Relaxed structures from a DFT study of interstitial Na at the antiphase boundary on (110) in SiC (F-43m)

They can include metastable forms and reference structures, such as a clean host or a free molecule. Learned potentials proposed many of the starting structures, and made any amorphous part.

A guest at one site (C176NaSi176, charge +1), relaxed in r2SCAN:
353
Lattice="6.1609 -8.7129 0 6.1609 8.7129 0 0 0 34.0665" pbc="T T T"
Si 4.62 -6.325 0.667
Si 7.701 -6.325 0.667
C 6.16 -5.236 0.675
Si 1.54 -1.968 0.668
Si 4.62 -1.968 0.667
Si 7.7 -1.968 0.667
Si 10.781 -1.969 0.668
C 3.08 -0.88 0.676
C 6.16 -0.879 0.677
C 9.241 -0.88 0.676
Si 4.62 2.388 0.668
Si 7.701 2.388 0.668
C 3.08 3.477 0.677
C 6.16 3.476 0.677
C 9.241 3.477 0.677
C 6.16 7.833 0.677
Si 6.16 -8.501 2.215
Si 3.08 -4.144 2.215
Si 6.16 -4.144 2.213
Si 9.241 -4.144 2.215
C 4.62 -3.057 2.201
C 7.7 -3.057 2.201
Si 3.08 0.212 2.215
Si 6.16 0.213 2.215
Si 9.241 0.212 2.215
C 1.54 1.299 2.201
C 4.62 1.299 2.203
C 7.701 1.299 2.203
C 10.781 1.299 2.201
Si 6.16 4.568 2.216
C 4.62 5.655 2.202
C 7.701 5.655 2.202
Si 4.62 -6.324 3.727
Si 7.701 -6.324 3.727
Si 1.54 -1.968 3.73
Si 4.62 -1.967 3.728
Si 7.701 -1.967 3.727
Si 10.781 -1.968 3.73
Si 4.62 2.389 3.73
Si 7.701 2.389 3.73
C 6.16 -5.238 3.765
C 3.08 -0.882 3.768
C 6.16 -0.881 3.769
C 9.241 -0.882 3.768
C 3.08 3.475 3.769
C 6.16 3.474 3.771
C 9.241 3.475 3.769
C 6.16 7.831 3.769
C 4.62 -3.059 5.242
C 7.701 -3.059 5.242
C 1.54 1.295 5.242
C 4.62 1.296 5.246
C 7.701 1.296 5.246
C 10.781 1.295 5.242
C 4.62 5.652 5.246
C 7.701 5.653 5.246
Si 6.16 -8.498 5.314
Si 3.08 -4.141 5.314
Si 6.16 -4.139 5.306
Si 9.241 -4.141 5.314
Si 3.08 0.215 5.313
Si 6.16 0.216 5.315
Si 9.241 0.215 5.313
Si 6.161 4.571 5.316
Si 4.621 -6.333 6.756
Si 7.7 -6.333 6.756
Si 1.539 -1.978 6.763
Si 4.62 -1.976 6.759
Si 7.701 -1.976 6.759
Si 10.782 -1.979 6.763
Si 4.62 2.38 6.764
Si 7.701 2.38 6.764
C 6.161 -5.239 6.882
C 3.079 -0.885 6.897
C 6.16 -0.885 6.899
C 9.242 -0.885 6.897
C 3.08 3.471 6.898
C 6.161 3.471 6.901
C 9.241 3.471 6.898
C 6.16 7.826 6.898
C 6.161 -4.554 8.36
C 3.078 -0.194 8.38
C 6.161 -0.194 8.383
C 9.243 -0.194 8.38
C 3.081 4.157 8.384
C 6.161 4.156 8.388
C 9.24 4.157 8.384
C 6.161 8.514 8.383
Si 4.617 -3.459 8.499
Si 7.704 -3.459 8.499
Si 1.538 0.896 8.5
Si 4.62 0.899 8.509
Si 7.701 0.899 8.509
Si 10.783 0.896 8.5
Si 4.622 5.252 8.51
Si 7.699 5.252 8.51
Si 6.161 -5.663 9.904
Si 3.075 -1.293 9.95
Si 9.246 -1.293 9.95
C 4.615 -2.367 10.022
C 7.706 -2.366 10.022
Si 6.16 -1.291 9.953
C 1.539 1.976 10.031
C 4.62 1.975 10.044
C 7.701 1.974 10.044
C 10.782 1.976 10.031
Si 3.082 3.057 9.956
Si 6.161 3.056 9.963
Si 9.239 3.057 9.956
C 4.621 6.333 10.04
C 7.7 6.333 10.04
Si 6.16 7.414 9.959
C 6.161 -4.502 11.411
Si 4.599 -3.45 11.521
Si 7.722 -3.449 11.521
C 3.084 -0.209 11.518
C 6.161 -0.206 11.52
C 9.237 -0.21 11.518
Si 1.546 0.877 11.536
Si 10.776 0.877 11.536
C 3.081 4.155 11.514
C 6.161 4.151 11.522
C 9.24 4.155 11.514
Si 4.623 5.24 11.547
Si 7.698 5.24 11.547
C 6.161 8.508 11.521
Si 4.623 0.883 11.552
Si 7.699 0.883 11.552
Si 6.161 -5.532 12.882
Si 3.096 -1.327 13.047
Si 9.225 -1.327 13.047
C 4.629 -2.4 13.079
C 7.693 -2.4 13.079
Si 6.16 -1.301 13.066
C 1.567 1.968 13.067
C 4.626 1.967 13.096
C 7.695 1.967 13.096
C 10.754 1.968 13.067
Si 3.094 3.066 13.068
Si 6.161 3.063 13.076
Si 9.227 3.066 13.068
C 4.616 6.322 13.091
C 7.706 6.322 13.091
Si 6.161 7.403 13.066
Na 6.161 -6.725 14.628
C 6.161 -4.527 14.626
Si 4.614 -3.466 14.632
Si 7.707 -3.466 14.632
C 3.172 -0.279 14.625
C 9.15 -0.279 14.625
C 6.161 -0.222 14.626
Si 1.716 0.756 14.632
Si 10.606 0.756 14.632
Si 4.656 0.886 14.633
Si 7.666 0.885 14.633
C 3.08 4.148 14.626
C 9.241 4.148 14.626
C 6.161 4.151 14.626
Si 4.62 5.239 14.632
Si 7.702 5.239 14.633
C 6.161 8.472 14.626
C 4.628 -2.399 16.189
C 7.693 -2.399 16.189
Si 3.096 -1.325 16.204
Si 6.161 -1.3 16.186
Si 9.225 -1.325 16.204
C 1.565 1.97 16.201
C 4.626 1.968 16.172
C 7.696 1.968 16.172
C 10.756 1.97 16.201
Si 3.094 3.067 16.183
Si 6.161 3.065 16.176
Si 9.227 3.067 16.183
C 4.616 6.323 16.177
C 7.705 6.323 16.177
Si 6.161 7.405 16.185
Si 6.16 -5.529 16.367
C 3.084 -0.21 17.725
C 6.161 -0.207 17.723
C 9.237 -0.21 17.725
Si 1.545 0.879 17.736
Si 4.623 0.885 17.72
Si 7.699 0.884 17.72
Si 10.776 0.879 17.736
C 3.081 4.154 17.729
C 6.161 4.15 17.721
C 9.24 4.154 17.729
Si 4.623 5.241 17.725
Si 7.698 5.242 17.725
C 6.161 8.507 17.722
C 6.161 -4.502 17.831
Si 4.599 -3.448 17.751
Si 7.722 -3.448 17.751
C 4.62 1.973 19.25
C 7.701 1.972 19.25
Si 6.161 -5.658 19.33
C 4.615 -2.37 19.27
C 7.706 -2.37 19.27
Si 3.075 -1.29 19.285
Si 6.161 -1.288 19.281
Si 9.246 -1.29 19.285
C 1.539 1.974 19.262
C 10.782 1.974 19.262
Si 3.082 3.061 19.279
Si 6.161 3.061 19.273
Si 9.239 3.061 19.279
C 4.622 6.331 19.253
C 7.7 6.331 19.253
Si 6.161 7.419 19.277
C 6.161 -4.553 20.848
Si 4.617 -3.468 20.803
Si 7.704 -3.468 20.803
C 3.078 -0.198 20.826
C 6.161 -0.198 20.824
C 9.243 -0.198 20.826
Si 1.539 0.885 20.801
Si 4.62 0.887 20.792
Si 7.701 0.887 20.792
Si 10.782 0.885 20.801
C 3.08 4.155 20.824
C 6.161 4.154 20.819
C 9.241 4.155 20.824
Si 4.622 5.242 20.792
Si 7.7 5.242 20.792
C 6.161 8.511 20.824
C 4.62 -2.375 22.305
C 7.701 -2.375 22.305
C 1.539 1.979 22.305
C 4.62 1.979 22.299
C 7.701 1.979 22.298
C 10.782 1.979 22.305
C 4.62 6.334 22.299
C 7.701 6.334 22.299
Si 6.161 -5.653 22.397
Si 3.079 -1.297 22.382
Si 6.161 -1.295 22.382
Si 9.242 -1.297 22.382
Si 3.08 3.059 22.382
Si 6.161 3.059 22.378
Si 9.241 3.059 22.382
Si 6.161 7.414 22.38
Si 4.62 -3.459 23.832
Si 7.702 -3.459 23.832
Si 1.539 0.896 23.831
Si 4.62 0.897 23.827
Si 7.701 0.897 23.827
Si 10.782 0.896 23.831
Si 4.621 5.253 23.827
Si 7.701 5.253 23.827
C 6.161 -4.553 23.963
C 3.08 -0.197 23.955
C 6.161 -0.196 23.954
C 9.242 -0.197 23.955
C 3.08 4.159 23.954
C 6.161 4.159 23.952
C 9.241 4.159 23.954
C 6.161 8.514 23.954
C 6.161 -5.241 25.444
C 3.08 -0.885 25.439
C 6.16 -0.884 25.438
C 9.241 -0.885 25.439
C 3.08 3.471 25.438
C 6.161 3.471 25.437
C 9.241 3.471 25.438
C 6.161 7.827 25.439
Si 4.621 -6.334 25.575
Si 7.7 -6.334 25.574
Si 1.54 -1.977 25.572
Si 4.62 -1.976 25.574
Si 7.701 -1.976 25.574
Si 10.781 -1.977 25.572
Si 4.62 2.38 25.571
Si 7.701 2.379 25.571
Si 6.16 -8.498 27.02
Si 3.08 -4.141 27.02
Si 6.161 -4.14 27.022
Si 9.241 -4.141 27.02
Si 3.08 0.216 27.02
Si 6.16 0.216 27.019
Si 9.241 0.216 27.02
Si 6.161 4.572 27.019
C 4.62 -3.06 27.092
C 7.701 -3.06 27.092
C 1.54 1.296 27.092
C 4.62 1.297 27.09
C 7.701 1.297 27.09
C 10.781 1.296 27.092
C 4.62 5.653 27.09
C 7.701 5.653 27.091
Si 4.62 -6.324 28.605
Si 7.701 -6.324 28.605
C 6.161 -5.238 28.568
Si 1.54 -1.968 28.604
Si 4.62 -1.967 28.605
Si 7.701 -1.967 28.605
Si 10.781 -1.968 28.604
C 3.08 -0.882 28.567
C 6.16 -0.881 28.566
C 9.241 -0.882 28.567
Si 4.62 2.389 28.604
Si 7.701 2.389 28.604
C 3.08 3.475 28.567
C 6.161 3.475 28.566
C 9.241 3.475 28.567
C 6.16 7.831 28.567
Si 6.16 -8.501 30.118
Si 3.08 -4.144 30.118
Si 6.161 -4.144 30.119
Si 9.241 -4.144 30.118
C 4.62 -3.057 30.134
C 7.701 -3.057 30.134
Si 3.08 0.212 30.118
Si 6.16 0.213 30.118
Si 9.241 0.212 30.118
C 1.54 1.299 30.134
C 4.62 1.299 30.133
C 7.701 1.299 30.133
C 10.781 1.299 30.134
Si 6.161 4.569 30.118
C 4.62 5.655 30.133
C 7.701 5.656 30.133
Si 4.62 -6.325 31.666
Si 7.701 -6.325 31.666
C 6.161 -5.236 31.659
Si 1.54 -1.968 31.666
Si 4.62 -1.968 31.666
Si 7.701 -1.968 31.666
Si 10.781 -1.969 31.666
C 3.08 -0.88 31.659
C 6.16 -0.879 31.659
C 9.241 -0.88 31.659
Si 4.62 2.388 31.666
Si 7.701 2.388 31.666
C 3.08 3.477 31.659
C 6.161 3.477 31.659
C 9.241 3.477 31.659
C 6.16 7.833 31.659
Si 6.16 -8.502 33.2
Si 3.08 -4.145 33.2
Si 6.161 -4.145 33.199
Si 9.241 -4.145 33.2
C 4.62 -3.057 33.201
C 7.7 -3.057 33.201
Si 3.08 0.211 33.2
Si 6.16 0.212 33.2
Si 9.241 0.211 33.2
C 1.54 1.299 33.201
C 4.62 1.299 33.201
C 7.701 1.299 33.201
C 10.781 1.299 33.201
Si 6.161 4.567 33.2
C 4.62 5.655 33.201
C 7.701 5.656 33.201

A guest at one site (C176NaSi176, charge +1), relaxed in r2SCAN:
353
Lattice="6.1609 -8.7129 0 6.1609 8.7129 0 0 0 34.0665" pbc="T T T"
Si 4.621 -6.327 0.683
Si 7.701 -6.327 0.686
C 6.161 -5.238 0.687
Si 1.541 -1.97 0.684
Si 4.621 -1.97 0.684
Si 7.702 -1.97 0.684
Si 10.782 -1.97 0.684
C 3.081 -0.882 0.688
C 6.161 -0.882 0.687
C 9.242 -0.882 0.686
Si 4.621 2.386 0.686
Si 7.702 2.386 0.683
C 3.081 3.475 0.689
C 6.161 3.475 0.687
C 9.242 3.475 0.686
C 6.161 7.831 0.687
Si 6.161 -8.503 2.232
Si 3.081 -4.146 2.232
Si 6.161 -4.146 2.232
Si 9.242 -4.146 2.233
C 4.621 -3.059 2.213
C 7.702 -3.059 2.213
Si 3.081 0.21 2.233
Si 6.161 0.21 2.232
Si 9.242 0.21 2.232
C 1.541 1.297 2.214
C 4.621 1.297 2.214
C 7.702 1.297 2.212
C 10.782 1.297 2.212
Si 6.161 4.567 2.232
C 4.621 5.654 2.213
C 7.702 5.654 2.212
Si 4.621 -6.326 3.745
Si 7.702 -6.326 3.747
Si 1.541 -1.97 3.746
Si 4.621 -1.97 3.746
Si 7.702 -1.969 3.746
Si 10.782 -1.969 3.746
Si 4.621 2.387 3.746
Si 7.702 2.387 3.746
C 6.161 -5.24 3.78
C 3.081 -0.884 3.78
C 6.161 -0.883 3.78
C 9.242 -0.883 3.779
C 3.081 3.473 3.78
C 6.161 3.473 3.78
C 9.242 3.473 3.779
C 6.161 7.829 3.78
Si 6.161 -8.499 5.331
Si 3.081 -4.143 5.331
Si 6.161 -4.143 5.331
Si 9.242 -4.143 5.331
C 4.621 -3.062 5.256
C 7.702 -3.062 5.255
Si 3.081 0.213 5.331
Si 6.161 0.214 5.331
Si 9.242 0.214 5.331
C 1.541 1.294 5.256
C 4.621 1.294 5.256
C 7.702 1.294 5.255
C 10.782 1.294 5.255
Si 6.161 4.57 5.331
C 4.621 5.651 5.255
C 7.702 5.651 5.256
Si 4.621 -6.336 6.778
Si 7.702 -6.336 6.778
Si 1.54 -1.98 6.778
Si 4.621 -1.98 6.778
Si 7.701 -1.98 6.778
Si 10.782 -1.98 6.778
Si 4.621 2.377 6.778
Si 7.701 2.377 6.778
C 6.161 -5.243 6.908
C 3.081 -0.887 6.908
C 6.161 -0.887 6.908
C 9.242 -0.887 6.908
C 3.081 3.47 6.908
C 6.161 3.47 6.908
C 9.242 3.47 6.908
C 6.161 7.826 6.908
C 6.161 -4.556 8.393
C 3.081 -0.2 8.393
C 6.161 -0.199 8.393
C 9.242 -0.199 8.392
C 3.081 4.157 8.392
C 6.161 4.157 8.393
C 9.242 4.157 8.393
C 6.161 8.514 8.393
Si 4.621 -3.463 8.522
Si 7.701 -3.463 8.521
Si 1.54 0.894 8.521
Si 4.621 0.894 8.521
Si 7.701 0.894 8.522
Si 10.782 0.894 8.522
Si 4.621 5.25 8.521
Si 7.701 5.25 8.522
Si 6.161 -5.656 9.969
C 4.621 -2.381 10.046
C 7.701 -2.38 10.044
Si 3.081 -1.3 9.969
Si 6.161 -1.3 9.969
Si 9.241 -1.299 9.968
C 1.54 1.976 10.045
C 4.621 1.976 10.045
C 7.701 1.976 10.046
C 10.782 1.976 10.046
Si 3.081 3.057 9.967
Si 6.161 3.057 9.969
Si 9.241 3.057 9.969
C 4.621 6.333 10.044
C 7.701 6.332 10.046
Si 6.161 7.413 9.969
C 6.161 -4.559 11.521
C 3.08 -0.203 11.522
C 6.161 -0.203 11.521
C 9.241 -0.202 11.521
C 3.08 4.154 11.518
C 6.161 4.154 11.521
C 9.241 4.154 11.522
C 6.161 8.51 11.521
Si 4.621 -3.473 11.555
Si 7.701 -3.473 11.552
Si 1.54 0.883 11.553
Si 4.621 0.883 11.553
Si 7.701 0.884 11.554
Si 10.782 0.884 11.554
Si 4.621 5.24 11.552
Si 7.701 5.24 11.555
Si 6.161 -5.653 13.068
C 4.621 -2.384 13.09
C 7.701 -2.382 13.086
Si 3.08 -1.297 13.069
Si 6.161 -1.296 13.067
Si 9.241 -1.296 13.067
C 1.54 1.973 13.087
C 4.62 1.973 13.087
C 7.701 1.973 13.089
C 10.782 1.973 13.089
Si 3.08 3.06 13.062
Si 6.161 3.06 13.068
Si 9.241 3.06 13.069
C 4.621 6.33 13.086
C 7.701 6.329 13.09
Si 6.161 7.417 13.067
C 6.161 -4.561 14.615
Si 4.62 -3.472 14.618
Si 7.701 -3.471 14.612
C 3.08 -0.205 14.616
C 6.161 -0.204 14.614
C 9.241 -0.203 14.614
Si 1.54 0.884 14.614
Si 4.621 0.884 14.615
Si 7.701 0.885 14.617
Si 10.782 0.885 14.617
C 3.08 4.153 14.604
C 6.161 4.152 14.615
C 9.241 4.152 14.617
Si 4.621 5.242 14.612
Si 7.701 5.241 14.618
C 6.161 8.509 14.614
Si 6.16 -1.295 16.15
Si 9.241 -1.293 16.149
Si 3.08 3.061 16.134
Si 6.162 7.418 16.15
Si 6.161 -5.652 16.151
C 4.621 -2.384 16.16
C 7.7 -2.381 16.152
Si 3.08 -1.296 16.153
C 1.541 1.974 16.154
C 4.62 1.974 16.154
C 7.701 1.974 16.159
C 10.782 1.974 16.159
Si 6.161 3.061 16.151
Si 9.241 3.061 16.154
C 4.621 6.332 16.152
C 7.701 6.329 16.16
C 6.16 -4.561 17.702
Si 4.619 -3.472 17.691
Si 7.698 -3.47 17.677
C 3.08 -0.205 17.703
C 6.159 -0.202 17.698
C 9.241 -0.202 17.699
Si 1.54 0.883 17.682
Si 4.621 0.883 17.682
Si 7.701 0.886 17.689
Si 10.782 0.886 17.689
C 3.08 4.156 17.673
C 6.161 4.152 17.702
C 9.241 4.15 17.705
Si 4.624 5.243 17.677
Si 7.702 5.241 17.691
C 6.162 8.511 17.698
Si 6.158 -5.654 19.237
C 4.619 -2.384 19.232
C 7.696 -2.373 19.212
Si 3.08 -1.296 19.242
Si 6.156 -1.292 19.232
Si 9.241 -1.29 19.234
C 1.54 1.971 19.224
C 4.621 1.971 19.224
C 7.701 1.97 19.232
C 10.782 1.97 19.232
Si 3.08 3.051 19.18
Si 6.163 3.059 19.237
Si 9.241 3.058 19.243
C 4.626 6.34 19.212
C 7.702 6.329 19.232
Si 6.166 7.421 19.232
Si 7.683 -3.457 20.726
C 3.08 4.199 20.684
Si 4.639 5.256 20.726
C 6.159 -4.56 20.797
Si 4.616 -3.473 20.76
C 3.08 -0.203 20.806
C 6.163 -0.208 20.801
C 9.241 -0.207 20.8
Si 1.537 0.88 20.754
Si 4.623 0.88 20.754
Si 7.703 0.882 20.761
Si 10.78 0.882 20.761
C 9.241 4.149 20.804
C 6.163 4.153 20.797
Si 7.705 5.24 20.76
C 6.159 8.505 20.801
Si 3.08 3.158 22.148
C 4.622 -2.386 22.283
C 7.71 -2.402 22.26
Si 6.18 -1.335 22.326
Si 9.241 -1.308 22.343
C 1.532 1.977 22.277
C 4.629 1.977 22.277
C 7.703 1.968 22.286
C 10.779 1.968 22.286
C 4.612 6.311 22.26
C 7.7 6.327 22.283
Si 6.142 7.378 22.326
Si 6.15 -5.651 22.353
Si 3.08 -1.302 22.356
Si 6.171 3.062 22.353
Si 9.241 3.057 22.356
Si 4.617 -3.462 23.813
Si 7.686 -3.446 23.81
Si 1.362 0.787 23.805
Si 4.799 0.787 23.805
Si 7.73 0.887 23.81
Si 10.753 0.887 23.81
Si 4.636 5.267 23.81
Si 7.705 5.251 23.813
C 6.157 -4.556 23.947
C 6.249 -0.283 23.931
C 9.241 -0.216 23.939
C 3.08 4.234 23.914
C 6.164 4.156 23.947
C 9.241 4.154 23.942
C 6.072 8.43 23.931
C 3.08 -0.203 23.955
Na 3.081 2.077 23.999
C 6.121 -5.216 25.449
C 3.081 -0.888 25.441
C 6.169 -0.906 25.446
C 9.241 -0.895 25.432
C 6.201 3.497 25.449
C 9.242 3.47 25.431
C 6.153 7.806 25.446
C 3.081 3.487 25.486
Si 4.606 -6.34 25.568
Si 7.588 -6.336 25.648
Si 1.544 -1.99 25.572
Si 4.617 -1.99 25.572
Si 7.705 -1.992 25.576
Si 10.778 -1.992 25.576
Si 4.734 2.377 25.648
Si 7.716 2.373 25.568
Si 6.148 -8.512 27.033
Si 3.081 -4.144 27.026
Si 6.149 -4.13 27.038
Si 3.081 0.211 27.03
Si 6.174 0.201 27.034
Si 9.242 0.206 27.022
Si 6.173 4.583 27.038
Si 9.242 -4.137 27.054
C 4.614 -3.055 27.1
C 7.701 -3.065 27.099
C 1.527 1.285 27.125
C 4.634 1.285 27.125
C 7.705 1.293 27.091
C 10.779 1.293 27.09
C 4.621 5.648 27.099
C 7.708 5.658 27.1
Si 4.619 -6.328 28.613
Si 7.698 -6.325 28.635
C 6.158 -5.239 28.575
Si 1.543 -1.967 28.618
Si 4.618 -1.967 28.618
Si 7.703 -1.973 28.618
Si 10.78 -1.973 28.618
C 3.081 -0.876 28.578
C 6.164 -0.888 28.576
C 9.242 -0.885 28.571
Si 4.625 2.387 28.635
Si 7.704 2.384 28.613
C 3.081 3.468 28.585
C 6.164 3.474 28.575
C 9.242 3.472 28.57
C 6.158 7.824 28.576
Si 6.16 -8.504 30.134
Si 3.081 -4.147 30.13
Si 6.159 -4.145 30.134
Si 9.242 -4.147 30.141
C 4.62 -3.058 30.142
C 7.702 -3.061 30.143
Si 3.081 0.212 30.138
Si 6.163 0.209 30.134
Si 9.242 0.209 30.13
C 7.702 1.297 30.14
C 10.781 1.297 30.139
Si 6.163 4.567 30.134
C 4.621 5.652 30.144
C 7.703 5.655 30.142
C 1.539 1.297 30.152
C 4.623 1.297 30.152
Si 4.621 -6.327 31.679
Si 7.701 -6.327 31.687
C 6.16 -5.238 31.669
Si 1.541 -1.97 31.682
Si 4.621 -1.97 31.682
Si 7.702 -1.971 31.682
Si 10.782 -1.971 31.682
C 3.081 -0.882 31.67
C 6.162 -0.883 31.669
C 9.242 -0.882 31.667
Si 4.622 2.386 31.687
Si 7.702 2.386 31.679
C 3.081 3.474 31.674
C 6.162 3.475 31.669
C 9.242 3.475 31.666
C 6.161 7.83 31.669
Si 6.161 -8.504 33.217
Si 3.081 -4.147 33.215
Si 6.161 -4.147 33.217
Si 9.242 -4.147 33.219
C 4.621 -3.059 33.211
C 7.702 -3.059 33.211
Si 3.081 0.209 33.218
Si 6.162 0.209 33.217
Si 9.242 0.209 33.215
C 1.54 1.297 33.214
C 4.621 1.297 33.214
C 7.702 1.297 33.21
C 10.782 1.297 33.209
Si 6.162 4.566 33.217
C 4.621 5.653 33.211
C 7.702 5.654 33.211
